Relaxed structures from a DFT study of these cases:
- trimethylaluminium adsorbed on a full inhibitor layer of acetic acid (bound by AcOH + OH* → C2H3O2* + H2O; 5.4 per nm²) on amorphous Al2O3 with 7.2 OH per nm²
- the reaction O-H* + AlMe3 → O-AlMe2* + CH4 (AlMe3 = trimethylaluminium) at a full inhibitor layer of acetic acid (bound by AcOH + OH* → C2H3O2* + H2O; 5.4 per nm²) on amorphous Al2O3 with 7.2 OH per nm²
- the reaction [C2H3O2]* + AlMe3 → Me* + [C2H3O2]AlMe2* (AlMe3 = trimethylaluminium) at a full inhibitor layer of acetic acid (bound by AcOH + OH* → C2H3O2* + H2O; 5.4 per nm²) on amorphous Al2O3 with 7.2 OH per nm²
- trimethylaluminium adsorbed on a full inhibitor layer of acetic acid (bound by AcOH + OH* → C2H3O2* + H2O; 5.4 per nm²), less one molecule per cell, on amorphous Al2O3 with 7.2 OH per nm²
- the reaction O-H* + AlMe3 → O-AlMe2* + CH4 (AlMe3 = trimethylaluminium) at a full inhibitor layer of acetic acid (bound by AcOH + OH* → C2H3O2* + H2O; 5.4 per nm²), less one molecule per cell, on amorphous Al2O3 with 7.2 OH per nm²
- the reaction [C2H3O2]* + AlMe3 → Me* + [C2H3O2]AlMe2* (AlMe3 = trimethylaluminium) at a full inhibitor layer of acetic acid (bound by AcOH + OH* → C2H3O2* + H2O; 5.4 per nm²), less one molecule per cell, on amorphous Al2O3 with 7.2 OH per nm²
- the reaction AlMe3 → AlMe2* + Me* (AlMe3 = trimethylaluminium) at a full inhibitor layer of acetic acid (bound by AcOH + OH* → C2H3O2* + H2O; 5.4 per nm²), less one molecule per cell, on amorphous Al2O3 with 7.2 OH per nm²

They can include metastable forms and reference structures, such as a clean host or a free molecule. Learned potentials proposed many of the starting structures, and made any amorphous part.

A slab (Al36C10H24O66), relaxed in r2SCAN+rVV10 with the first 52 atoms held:
136
Lattice="10.3634 0 0 -0.0736 10.699 0 0 0 27.5" pbc="T T F"
H 0.559 4.656 6
H 9.607 0.713 6.199
H 5.632 10.403 6.731
O 0.467 5.129 6.829
O 9.748 10.666 6.761
H 9.216 6.821 7.071
O 5.081 10.394 7.52
H 5.85 3.325 7.611
H 1.074 0.032 7.696
O 8.667 6.339 7.703
O 9.895 2.857 7.856
O 7.309 9.059 7.923
O 7.394 1.112 8.008
O 5.21 2.731 8.013
O 2.407 3.369 8.13
Al 9.449 4.684 8.081
Al 1.776 5.05 8.104
O 2.843 6.349 8.106
Al 8.641 10.293 8.097
O 1.708 0.529 8.281
Al 1.059 2.227 8.485
Al 5.694 1.061 8.626
O 7.882 4.029 8.639
O 9.609 8.793 8.656
Al 8.473 2.212 8.85
Al 5.698 9.097 8.78
Al 8.071 7.672 8.858
O 3.776 9.044 9.201
Al 3.864 3.176 9.336
O 0.419 4.942 9.326
O 9.387 0.712 9.424
Al 3.141 7.388 9.432
O 4.031 1.361 9.509
O 6.329 7.542 9.528
Al 2.936 10.63 9.5
O 5.972 10.427 9.972
Al 6.879 4.149 10.114
O 0.801 2.328 10.245
O 5.134 4.168 10.174
Al 10.305 8.272 10.16
O 1.593 7.613 10.329
O 9.011 7.104 10.36
O 7.605 2.534 10.503
O 2.728 4.054 10.619
Al 0.226 0.58 10.739
O 4.096 6.629 10.674
Al 0.954 4.024 10.781
O 1.936 10.629 10.955
O 7.274 5.504 11.122
Al 5.875 6.843 11.183
O 9.971 9.604 11.252
Al 4.009 4.947 11.604
Al 5.888 10.165 11.634
Al 8.894 5.912 11.696
O 10.037 4.505 11.931
Al 8.057 1.856 12.094
Al 1.969 7.296 12.099
O 6.372 8.492 12.135
O 9.746 1.274 12.274
O 2.435 5.66 12.547
O 4.401 10.585 12.502
O 6.834 0.674 12.555
O 5.272 5.951 12.624
O 0.284 7.451 12.719
Al 2.558 10.389 12.673
O 4.539 3.626 12.784
Al 10.04 9.11 12.921
O 2.866 8.525 13.036
O 2.334 1.429 13.221
O 7.72 3.194 13.209
O 8.562 5.887 13.449
O 0.882 10.177 13.557
Al 3.513 2.575 13.748
Al 0.46 1.178 13.798
Al 6.068 3.449 13.768
Al 9.472 4.268 13.799
Al 6.907 8.561 13.86
O 8.684 8.555 13.929
Al 5.405 0.372 14.002
O 0.243 2.881 14.326
Al 2.113 5.4 14.27
Al 5.104 6.118 14.32
O 5.105 2.03 14.492
Al 9.657 6.936 14.459
H 1.534 3.324 14.624
O 0.408 5.493 14.593
O 2.524 3.72 14.68
O 5.499 7.796 14.668
Al 3.625 8.315 14.693
O 6.669 10.12 14.71
O 3.437 6.42 14.873
O 6.108 4.809 14.985
O 4.007 10.126 14.96
O 9.423 0.903 15.179
O 0.473 7.983 15.449
O 8.712 3.903 15.515
H 3.319 10.615 15.462
Al 8.026 0.033 15.719
O 1.956 1.01 15.843
O 8.386 6.657 15.871
Al 9.721 2.524 15.974
Al 7.564 5.072 16.042
O 2.507 8.477 16.155
C 1.3 8.155 16.382
O 7.023 1.232 16.677
H 8.574 7.062 16.739
C 1.899 1.848 16.766
O 0.866 2.577 16.983
O 8.268 9.538 16.966
H 3.574 3.001 17.302
H 5.704 9.974 17.291
H 5.501 8.227 17.516
H 3.789 1.267 17.599
O 8.767 2.23 17.603
C 7.586 1.824 17.664
C 3.081 2.091 17.656
O 6.895 4.977 17.682
C 0.862 7.993 17.795
C 7.51 8.819 17.762
H 0.426 6.998 17.929
C 6.034 9.114 17.866
H 0.054 8.697 18
O 8.994 5.145 18.414
O 7.989 7.888 18.391
H 1.691 8.139 18.482
C 7.8 5.124 18.648
H 2.759 2.266 18.681
H 5.953 2.668 18.687
C 6.789 2.002 18.91
H 5.779 9.236 18.92
H 6.373 1.041 19.214
H 7.4 2.427 19.7
C 7.226 5.293 20.024
H 6.266 4.791 20.129
H 7.071 6.364 20.162
H 7.936 4.95 20.772

A slab (Al37C13H33O66), relaxed in r2SCAN+rVV10 with the first 52 atoms held:
149
Lattice="10.3634 0 0 -0.0736 10.699 0 0 0 30" pbc="T T F"
H 0.559 4.656 6
H 9.607 0.713 6.199
H 5.632 10.403 6.731
O 0.467 5.129 6.829
O 9.748 10.666 6.761
H 9.216 6.821 7.071
O 5.081 10.394 7.52
H 5.85 3.325 7.611
H 1.074 0.032 7.696
O 8.667 6.339 7.703
O 9.895 2.857 7.856
O 7.309 9.059 7.923
O 7.394 1.112 8.008
O 5.21 2.731 8.013
O 2.407 3.369 8.13
Al 9.449 4.684 8.081
Al 1.776 5.05 8.104
O 2.843 6.349 8.106
Al 8.641 10.293 8.097
O 1.708 0.529 8.281
Al 1.059 2.227 8.485
Al 5.694 1.061 8.626
O 7.882 4.029 8.639
O 9.609 8.793 8.656
Al 8.473 2.212 8.85
Al 5.698 9.097 8.78
Al 8.071 7.672 8.858
O 3.776 9.044 9.201
Al 3.864 3.176 9.336
O 0.419 4.942 9.326
O 9.387 0.712 9.424
Al 3.141 7.388 9.432
O 4.031 1.361 9.509
O 6.329 7.542 9.528
Al 2.936 10.63 9.5
O 5.972 10.427 9.972
Al 6.879 4.149 10.114
O 0.801 2.328 10.245
O 5.134 4.168 10.174
Al 10.305 8.272 10.16
O 1.593 7.613 10.329
O 9.011 7.104 10.36
O 7.605 2.534 10.503
O 2.728 4.054 10.619
Al 0.226 0.58 10.739
O 4.096 6.629 10.674
Al 0.954 4.024 10.781
O 1.936 10.629 10.955
O 7.274 5.504 11.122
Al 5.875 6.843 11.183
O 9.971 9.604 11.252
Al 4.009 4.947 11.604
Al 8.89 5.901 11.664
Al 5.881 10.188 11.651
O 10.044 4.532 11.906
Al 8.051 1.864 12.094
Al 2.013 7.296 12.101
O 6.393 8.506 12.13
O 9.734 1.272 12.236
O 6.866 0.658 12.577
O 2.457 5.645 12.574
O 5.259 5.937 12.612
O 4.423 10.624 12.584
Al 2.574 10.455 12.695
O 4.536 3.588 12.782
O 0.358 7.491 12.761
Al 10.097 9.142 12.918
O 2.901 8.581 12.991
O 7.722 3.216 13.186
O 2.359 1.463 13.399
O 8.598 5.93 13.41
O 0.898 10.249 13.55
Al 0.423 1.265 13.739
Al 6.08 3.454 13.756
Al 9.487 4.304 13.771
Al 6.983 8.564 13.847
Al 3.576 2.595 13.882
O 8.765 8.584 13.94
Al 5.507 0.346 14.097
O 0.159 2.927 14.227
Al 2.142 5.388 14.304
Al 5.089 6.113 14.31
Al 9.701 6.956 14.417
O 5.197 2.028 14.543
O 0.445 5.533 14.611
O 5.581 7.766 14.607
Al 3.752 8.363 14.568
O 6.84 10.106 14.752
O 2.899 3.882 14.905
O 3.426 6.545 14.85
O 6.106 4.824 14.953
O 4.22 10.061 15.087
O 9.534 0.923 15.212
O 8.711 4.028 15.485
O 0.537 7.999 15.487
O 8.378 6.742 15.806
Al 8.185 10.575 15.785
Al 9.726 2.622 15.893
H 2.795 3.865 15.945
Al 7.541 5.172 15.994
O 2.514 8.715 16.09
C 1.397 8.105 16.366
H 8.34 7.474 16.45
O 0.855 2.849 16.82
Al 3.838 9.933 16.842
O 7.242 0.865 16.93
O 8.539 9.227 16.93
H 3.484 1.703 17.364
O 2.551 4.131 17.382
O 8.684 2.456 17.495
H 4.905 7.661 17.546
O 6.751 5.149 17.582
H 6.082 8.96 17.631
H 2.026 0.766 17.67
C 7.647 1.796 17.708
C 1.477 3.57 17.678
C 1.247 7.525 17.725
C 3.116 0.749 17.754
H 0.28 7.04 17.846
C 5.033 8.715 17.821
H 2.045 6.785 17.855
C 9.086 9.602 18.09
O 9.823 10.568 18.169
H 5.941 2.693 18.54
H 1.394 8.303 18.478
C 7.416 5.475 18.666
O 8.633 5.617 18.68
H 3.362 0.728 18.82
C 6.792 2.102 18.891
H 4.867 8.79 18.902
C 0.895 3.685 19.049
H 10.274 4.15 18.977
H 8.858 7.722 19.112
H 6.397 1.181 19.318
C 8.678 8.784 19.276
H 0.751 2.679 19.448
H 7.6 8.896 19.419
H 7.344 2.678 19.628
H 1.542 4.266 19.7
H 5.947 6.589 19.694
H 3.863 3.242 19.887
C 6.552 5.696 19.873
H 5.857 4.867 20.006
H 9.206 9.127 20.162
H 7.163 5.836 20.762
C 3.854 2.963 20.94
H 3.061 2.234 21.106
H 4.811 2.52 21.214
H 3.671 3.845 21.552

A slab (Al37C12H29O66), relaxed in r2SCAN+rVV10 with the first 52 atoms held:
144
Lattice="10.3634 0 0 -0.0736 10.699 0 0 0 30" pbc="T T F"
H 0.559 4.656 6
H 9.607 0.713 6.199
H 5.632 10.403 6.731
O 0.467 5.129 6.829
O 9.748 10.666 6.761
H 9.216 6.821 7.071
O 5.081 10.394 7.52
H 5.85 3.325 7.611
H 1.074 0.032 7.696
O 8.667 6.339 7.703
O 9.895 2.857 7.856
O 7.309 9.059 7.923
O 7.394 1.112 8.008
O 5.21 2.731 8.013
O 2.407 3.369 8.13
Al 9.449 4.684 8.081
Al 1.776 5.05 8.104
O 2.843 6.349 8.106
Al 8.641 10.293 8.097
O 1.708 0.529 8.281
Al 1.059 2.227 8.485
Al 5.694 1.061 8.626
O 7.882 4.029 8.639
O 9.609 8.793 8.656
Al 8.473 2.212 8.85
Al 5.698 9.097 8.78
Al 8.071 7.672 8.858
O 3.776 9.044 9.201
Al 3.864 3.176 9.336
O 0.419 4.942 9.326
O 9.387 0.712 9.424
Al 3.141 7.388 9.432
O 4.031 1.361 9.509
O 6.329 7.542 9.528
Al 2.936 10.63 9.5
O 5.972 10.427 9.972
Al 6.879 4.149 10.114
O 0.801 2.328 10.245
O 5.134 4.168 10.174
Al 10.305 8.272 10.16
O 1.593 7.613 10.329
O 9.011 7.104 10.36
O 7.605 2.534 10.503
O 2.728 4.054 10.619
Al 0.226 0.58 10.739
O 4.096 6.629 10.674
Al 0.954 4.024 10.781
O 1.936 10.629 10.955
O 7.274 5.504 11.122
Al 5.875 6.843 11.183
O 9.971 9.604 11.252
Al 4.009 4.947 11.604
Al 8.889 5.901 11.665
Al 5.879 10.187 11.65
O 10.044 4.531 11.906
Al 8.05 1.864 12.095
Al 2.012 7.298 12.101
O 6.393 8.506 12.129
O 9.732 1.273 12.236
O 6.864 0.658 12.577
O 2.456 5.646 12.573
O 5.26 5.937 12.611
O 4.422 10.626 12.582
Al 2.574 10.456 12.697
O 4.534 3.589 12.785
O 0.359 7.492 12.761
Al 10.096 9.142 12.918
O 2.901 8.581 12.99
O 7.718 3.217 13.183
O 2.358 1.464 13.4
O 8.599 5.93 13.41
O 0.896 10.25 13.552
Al 0.421 1.265 13.741
Al 6.079 3.454 13.758
Al 9.493 4.307 13.772
Al 6.983 8.566 13.847
Al 3.573 2.596 13.886
O 8.765 8.582 13.939
Al 5.508 0.347 14.095
O 0.16 2.927 14.229
Al 2.143 5.388 14.302
Al 5.09 6.113 14.309
Al 9.701 6.957 14.418
O 5.196 2.028 14.544
O 0.446 5.534 14.609
O 5.583 7.766 14.605
Al 3.753 8.363 14.567
O 3.427 6.545 14.849
O 6.84 10.107 14.754
O 2.894 3.881 14.906
O 6.106 4.826 14.954
O 4.223 10.059 15.083
O 9.533 0.924 15.218
O 8.711 4.031 15.483
O 0.54 8.001 15.483
O 8.383 6.742 15.812
Al 8.179 10.582 15.793
Al 9.722 2.625 15.895
H 2.78 3.877 15.948
Al 7.542 5.174 15.994
O 2.517 8.712 16.09
H 8.335 7.484 16.445
C 1.401 8.098 16.363
O 0.84 2.859 16.833
Al 3.831 9.945 16.836
O 7.234 0.873 16.933
O 8.53 9.226 16.93
H 3.446 1.721 17.247
O 2.537 4.149 17.37
O 8.675 2.464 17.498
H 5.103 7.744 17.452
H 2.017 0.778 17.646
O 6.758 5.145 17.582
C 3.108 0.786 17.702
C 7.641 1.802 17.714
C 1.484 3.561 17.688
C 1.256 7.499 17.713
H 2.057 6.76 17.831
H 0.292 7.011 17.831
C 5.019 8.759 17.857
H 6.033 9.168 17.884
C 9.091 9.591 18.086
O 9.807 10.572 18.169
H 1.405 8.267 18.476
H 5.884 2.587 18.564
C 7.42 5.438 18.677
O 8.638 5.562 18.705
H 3.38 0.832 18.762
C 6.795 2.09 18.908
H 4.677 8.667 18.895
C 0.955 3.623 19.083
H -0.006 4.143 19.071
H 8.853 7.684 19.062
C 8.721 8.746 19.266
H 6.496 1.155 19.383
H 0.766 2.605 19.429
H 7.657 8.895 19.472
H 7.321 2.734 19.608
H 1.652 4.135 19.742
H 6.059 6.629 19.759
H 5.755 4.912 19.923
C 6.548 5.658 19.879
H 9.305 9.043 20.133
H 7.139 5.661 20.791

A slab (Al37C13H33O66), relaxed in r2SCAN+rVV10 with the first 52 atoms held:
149
Lattice="10.3634 0 0 -0.0736 10.699 0 0 0 30" pbc="T T F"
H 0.559 4.656 6
H 9.607 0.713 6.199
H 5.632 10.403 6.731
O 0.467 5.129 6.829
O 9.748 10.666 6.761
H 9.216 6.821 7.071
O 5.081 10.394 7.52
H 5.85 3.325 7.611
H 1.074 0.032 7.696
O 8.667 6.339 7.703
O 9.895 2.857 7.856
O 7.309 9.059 7.923
O 7.394 1.112 8.008
O 5.21 2.731 8.013
O 2.407 3.369 8.13
Al 9.449 4.684 8.081
Al 1.776 5.05 8.104
O 2.843 6.349 8.106
Al 8.641 10.293 8.097
O 1.708 0.529 8.281
Al 1.059 2.227 8.485
Al 5.694 1.061 8.626
O 7.882 4.029 8.639
O 9.609 8.793 8.656
Al 8.473 2.212 8.85
Al 5.698 9.097 8.78
Al 8.071 7.672 8.858
O 3.776 9.044 9.201
Al 3.864 3.176 9.336
O 0.419 4.942 9.326
O 9.387 0.712 9.424
Al 3.141 7.388 9.432
O 4.031 1.361 9.509
O 6.329 7.542 9.528
Al 2.936 10.63 9.5
O 5.972 10.427 9.972
Al 6.879 4.149 10.114
O 0.801 2.328 10.245
O 5.134 4.168 10.174
Al 10.305 8.272 10.16
O 1.593 7.613 10.329
O 9.011 7.104 10.36
O 7.605 2.534 10.503
O 2.728 4.054 10.619
Al 0.226 0.58 10.739
O 4.096 6.629 10.674
Al 0.954 4.024 10.781
O 1.936 10.629 10.955
O 7.274 5.504 11.122
Al 5.875 6.843 11.183
O 9.971 9.604 11.252
Al 4.009 4.947 11.604
Al 5.867 10.095 11.637
Al 8.89 5.909 11.689
O 10.076 4.549 11.93
Al 8.088 1.877 12.066
O 9.754 1.306 12.213
Al 2.02 7.344 12.152
O 6.367 8.452 12.193
O 6.96 0.574 12.501
O 5.294 5.925 12.596
O 2.544 5.701 12.669
Al 2.551 10.416 12.676
O 4.486 10.618 12.681
O 4.529 3.593 12.783
O 0.342 7.506 12.817
O 2.839 8.668 12.9
Al 10.069 9.15 12.928
O 7.656 3.159 13.155
O 2.379 1.434 13.342
O 8.649 5.948 13.441
O 0.839 10.275 13.559
Al 0.397 1.273 13.734
Al 6.073 3.466 13.75
Al 9.632 4.373 13.817
Al 5.756 0.527 13.856
Al 3.56 2.578 13.854
Al 6.975 8.527 13.906
O 8.739 8.627 13.99
O 0.215 2.923 14.258
Al 5.154 6.05 14.267
Al 2.24 5.388 14.398
O 5.2 2.017 14.52
Al 9.761 6.988 14.479
H 3.177 8.974 14.481
O 0.526 5.557 14.62
O 6.643 10.084 14.79
O 2.897 3.811 14.933
O 5.886 7.531 14.885
O 6.128 4.77 14.96
O 9.301 0.997 15.118
O 3.598 6.395 15.091
O 8.727 4.041 15.425
O 3.586 9.227 15.389
H 0.885 0.083 15.746
O 0.513 8.026 15.667
Al 8.033 10.63 15.797
H 1.918 1.549 15.859
Al 9.702 2.647 15.899
O 8.477 6.683 15.888
H 2.856 3.693 15.996
Al 7.561 5.15 15.995
Al 4.428 7.765 15.961
C 1.564 0.657 16.368
H 8.294 7.489 16.408
C 1.025 7.777 16.795
Al 2.791 10.045 16.845
O 7.155 0.936 16.949
O 0.66 3.393 16.867
O 8.339 9.214 16.872
H 0.047 5.865 17.128
H 1.011 0.934 17.265
O 2.78 3.591 17.411
O 1.805 8.599 17.378
O 8.727 2.406 17.501
H 1.783 5.97 17.501
C 0.824 6.498 17.533
O 6.849 4.991 17.601
C 1.588 3.381 17.735
C 7.698 1.754 17.772
C 4.763 7.402 17.829
H 4.753 6.316 17.955
H 5.151 10.158 18.014
H 5.755 7.752 18.129
C 8.842 9.465 18.082
H 4.289 0.938 18.162
C 4.142 10.544 18.165
O 9.411 10.51 18.334
H 4.037 7.832 18.517
H 0.636 6.716 18.584
H 8.741 7.396 18.698
C 7.453 5.095 18.768
H 6.082 2.43 18.937
O 8.663 5.162 18.897
C 7.038 1.925 19.094
C 8.6 8.398 19.101
H 0.75 2.161 19.25
C 1.211 3.149 19.163
H 3.827 10.248 19.172
H 0.439 3.871 19.44
H 7.557 8.474 19.424
H 6.81 0.947 19.515
H 7.667 2.505 19.762
H 2.075 3.22 19.818
H 5.59 4.626 19.755
C 6.513 5.171 19.941
H 9.244 8.552 19.962
H 6.241 6.22 20.084
H 7.008 4.82 20.843

A slab (Al36C10H24O66), relaxed in r2SCAN+rVV10 with the first 52 atoms held:
136
Lattice="10.3634 0 0 -0.0736 10.699 0 0 0 27.5" pbc="T T F"
H 0.559 4.656 6
H 9.607 0.713 6.199
H 5.632 10.403 6.731
O 0.467 5.129 6.829
O 9.748 10.666 6.761
H 9.216 6.821 7.071
O 5.081 10.394 7.52
H 5.85 3.325 7.611
H 1.074 0.032 7.696
O 8.667 6.339 7.703
O 9.895 2.857 7.856
O 7.309 9.059 7.923
O 7.394 1.112 8.008
O 5.21 2.731 8.013
O 2.407 3.369 8.13
Al 9.449 4.684 8.081
Al 1.776 5.05 8.104
O 2.843 6.349 8.106
Al 8.641 10.293 8.097
O 1.708 0.529 8.281
Al 1.059 2.227 8.485
Al 5.694 1.061 8.626
O 7.882 4.029 8.639
O 9.609 8.793 8.656
Al 8.473 2.212 8.85
Al 5.698 9.097 8.78
Al 8.071 7.672 8.858
O 3.776 9.044 9.201
Al 3.864 3.176 9.336
O 0.419 4.942 9.326
O 9.387 0.712 9.424
Al 3.141 7.388 9.432
O 4.031 1.361 9.509
O 6.329 7.542 9.528
Al 2.936 10.63 9.5
O 5.972 10.427 9.972
Al 6.879 4.149 10.114
O 0.801 2.328 10.245
O 5.134 4.168 10.174
Al 10.305 8.272 10.16
O 1.593 7.613 10.329
O 9.011 7.104 10.36
O 7.605 2.534 10.503
O 2.728 4.054 10.619
Al 0.226 0.58 10.739
O 4.096 6.629 10.674
Al 0.954 4.024 10.781
O 1.936 10.629 10.955
O 7.274 5.504 11.122
Al 5.875 6.843 11.183
O 9.971 9.604 11.252
Al 4.009 4.947 11.604
Al 5.885 10.178 11.634
Al 8.895 5.906 11.684
O 10.039 4.503 11.929
Al 8.071 1.852 12.098
Al 1.974 7.302 12.099
O 6.388 8.504 12.11
O 9.755 1.266 12.289
O 2.43 5.659 12.539
O 4.409 10.598 12.518
O 6.842 0.673 12.564
O 5.268 5.946 12.627
O 0.29 7.461 12.728
Al 2.56 10.395 12.673
O 4.534 3.609 12.766
Al 10.04 9.12 12.923
O 2.868 8.537 13.028
O 2.333 1.432 13.224
O 7.73 3.195 13.21
O 8.569 5.892 13.432
O 0.883 10.177 13.567
Al 3.518 2.57 13.745
Al 6.066 3.451 13.738
Al 0.472 1.174 13.845
Al 9.463 4.274 13.794
Al 6.904 8.588 13.832
O 8.684 8.558 13.941
Al 5.434 0.377 14.022
O 0.198 2.879 14.342
Al 2.117 5.401 14.26
Al 5.101 6.139 14.333
Al 9.666 6.933 14.439
O 5.117 2.039 14.501
H 1.54 3.326 14.649
O 0.416 5.499 14.595
O 5.482 7.832 14.594
O 2.518 3.714 14.683
Al 3.646 8.33 14.68
O 6.695 10.123 14.737
O 6.088 4.795 14.946
O 3.425 6.433 14.86
O 4.018 10.141 14.965
O 9.369 0.893 15.225
O 0.47 7.998 15.446
O 8.702 3.984 15.525
H 3.315 10.613 15.452
O 1.815 1.001 15.774
Al 7.995 10.599 15.809
O 8.407 6.658 15.884
Al 9.635 2.537 15.961
Al 7.502 5.127 16.011
O 2.51 8.495 16.131
H 8.191 7.49 16.352
C 1.33 8.097 16.353
C 1.767 1.769 16.759
O 8.253 9.163 16.867
O 7.106 0.913 16.972
O 0.782 2.552 16.994
O 5.618 6.519 17.165
H 3.64 2.566 17.291
O 8.66 2.383 17.57
H 3.439 0.875 17.749
C 2.933 1.838 17.702
O 6.937 4.823 17.695
C 7.606 1.755 17.798
H 0.152 7.062 17.798
C 0.98 7.766 17.769
C 5.956 5.648 17.964
C 8.505 9.299 18.163
H 1.853 7.363 18.278
H 0.685 8.687 18.28
H 8.302 7.194 18.582
O 9.056 10.28 18.626
H 2.619 2.168 18.689
H 5.814 1.921 18.928
H 6.923 8.186 19.012
C 8.015 8.157 19.008
C 6.89 1.957 19.088
H 4.785 4.485 19.3
C 5.288 5.454 19.292
H 7.191 2.893 19.547
H 4.563 6.243 19.473
H 7.164 1.124 19.739
H 8.394 8.25 20.022
H 6.037 5.432 20.086

A slab (Al37C13H33O66), relaxed in r2SCAN+rVV10 with the first 52 atoms held:
149
Lattice="10.3634 0 0 -0.0736 10.699 0 0 0 30" pbc="T T F"
H 0.559 4.656 6
H 9.607 0.713 6.199
H 5.632 10.403 6.731
O 0.467 5.129 6.829
O 9.748 10.666 6.761
H 9.216 6.821 7.071
O 5.081 10.394 7.52
H 5.85 3.325 7.611
H 1.074 0.032 7.696
O 8.667 6.339 7.703
O 9.895 2.857 7.856
O 7.309 9.059 7.923
O 7.394 1.112 8.008
O 5.21 2.731 8.013
O 2.407 3.369 8.13
Al 9.449 4.684 8.081
Al 1.776 5.05 8.104
O 2.843 6.349 8.106
Al 8.641 10.293 8.097
O 1.708 0.529 8.281
Al 1.059 2.227 8.485
Al 5.694 1.061 8.626
O 7.882 4.029 8.639
O 9.609 8.793 8.656
Al 8.473 2.212 8.85
Al 5.698 9.097 8.78
Al 8.071 7.672 8.858
O 3.776 9.044 9.201
Al 3.864 3.176 9.336
O 0.419 4.942 9.326
O 9.387 0.712 9.424
Al 3.141 7.388 9.432
O 4.031 1.361 9.509
O 6.329 7.542 9.528
Al 2.936 10.63 9.5
O 5.972 10.427 9.972
Al 6.879 4.149 10.114
O 0.801 2.328 10.245
O 5.134 4.168 10.174
Al 10.305 8.272 10.16
O 1.593 7.613 10.329
O 9.011 7.104 10.36
O 7.605 2.534 10.503
O 2.728 4.054 10.619
Al 0.226 0.58 10.739
O 4.096 6.629 10.674
Al 0.954 4.024 10.781
O 1.936 10.629 10.955
O 7.274 5.504 11.122
Al 5.875 6.843 11.183
O 9.971 9.604 11.252
Al 4.009 4.947 11.604
Al 5.873 10.169 11.634
Al 8.896 5.907 11.681
O 10.032 4.496 11.921
Al 8.046 1.843 12.081
Al 1.984 7.303 12.1
O 6.39 8.514 12.138
O 9.736 1.278 12.259
O 2.435 5.658 12.543
O 4.41 10.626 12.516
O 6.857 0.639 12.572
O 5.268 5.946 12.62
O 0.291 7.447 12.712
Al 2.567 10.4 12.698
O 4.51 3.607 12.788
Al 10.041 9.101 12.921
O 2.874 8.544 13.035
O 7.712 3.197 13.161
O 2.327 1.417 13.343
O 8.574 5.894 13.428
O 0.868 10.186 13.549
Al 6.068 3.463 13.738
Al 0.418 1.176 13.766
Al 3.537 2.563 13.817
Al 9.44 4.267 13.773
Al 6.926 8.638 13.872
Al 5.47 0.384 14.029
O 8.7 8.551 13.962
O 0.212 2.87 14.322
Al 2.131 5.401 14.266
Al 5.116 6.155 14.321
Al 9.697 6.909 14.435
O 5.156 2.042 14.513
O 0.421 5.461 14.582
O 5.512 7.845 14.612
Al 3.664 8.344 14.691
H 1.622 3.326 14.761
O 2.558 3.73 14.754
O 6.754 10.192 14.811
O 6.082 4.806 14.93
O 3.442 6.444 14.853
O 4.059 10.138 14.939
O 9.465 0.863 15.22
O 0.562 7.98 15.361
O 8.591 3.912 15.455
H 3.443 10.641 15.527
Al 9.663 2.567 15.876
O 8.535 6.587 15.913
Al 8.082 10.601 15.898
Al 7.484 5.131 16.025
O 2.553 8.484 16.167
O 2.293 0.81 16.293
C 1.36 8.091 16.328
H 8.356 7.422 16.382
O 8.234 9.118 16.926
O 5.968 6.386 17.069
O 7.698 1.178 17.159
H 0.578 4.143 17.192
C 2.396 0.58 17.506
C 0.152 3.181 17.512
H 4.393 1.361 17.636
O 7.024 4.604 17.733
H 0.597 6.694 17.702
C 0.903 7.744 17.701
C 6.098 5.493 17.926
H 0.023 8.341 17.936
C 7.384 8.948 17.95
H 0.954 2.612 17.969
O 6.361 9.588 18.069
O 1.402 0.166 18.216
C 3.724 0.71 18.198
H 4.115 10.42 18.243
H 9.79 3.428 18.294
C 8.089 1.147 18.382
H 1.684 7.918 18.434
H 8.367 7.107 18.554
O 9.115 0.504 18.713
H 4.503 4.57 18.942
H 7.01 2.849 19.012
C 7.84 7.958 18.982
C 5.219 5.377 19.124
H 3.594 1.065 19.222
H 4.673 6.303 19.284
C 7.264 1.859 19.389
H 6.338 1.288 19.496
Al 0.352 0.387 19.647
H 6.989 7.632 19.573
H 8.541 8.475 19.641
H 5.802 5.106 20.004
H 7.777 1.913 20.346
H 1.587 2.579 20.308
H 0.225 8.506 20.292
H 10.243 2.764 20.605
C 0.699 2.041 20.653
C 0.248 9.482 20.777
H 1.158 9.497 21.389
H 9.779 9.511 21.489
H 0.858 1.81 21.712
